Relaxed crystal structures

Sr3CuVN3 (P-3), relaxed in HSE06:
{"group": "P-3", "cell": {"a": 9.257, "c": 8.956}, "sites": [["Sr", "6g", 0.0054, 0.3416, 0.1246], ["Sr", "6g", 0.0145, 0.3531, 0.6267], ["Cu", "1a", 0, 0, 0], ["Cu", "1b", 0, 0, 0.5], ["Cu", "2c", 0, 0, 0.2502], ["V", "2d", "1/3", "2/3", 0.3245], ["V", "2d", "1/3", "2/3", 0.9297], ["N", "6g", 0.1519, 0.4791, 0.3701], ["N", "6g", 0.1539, 0.4798, 0.8814]]}
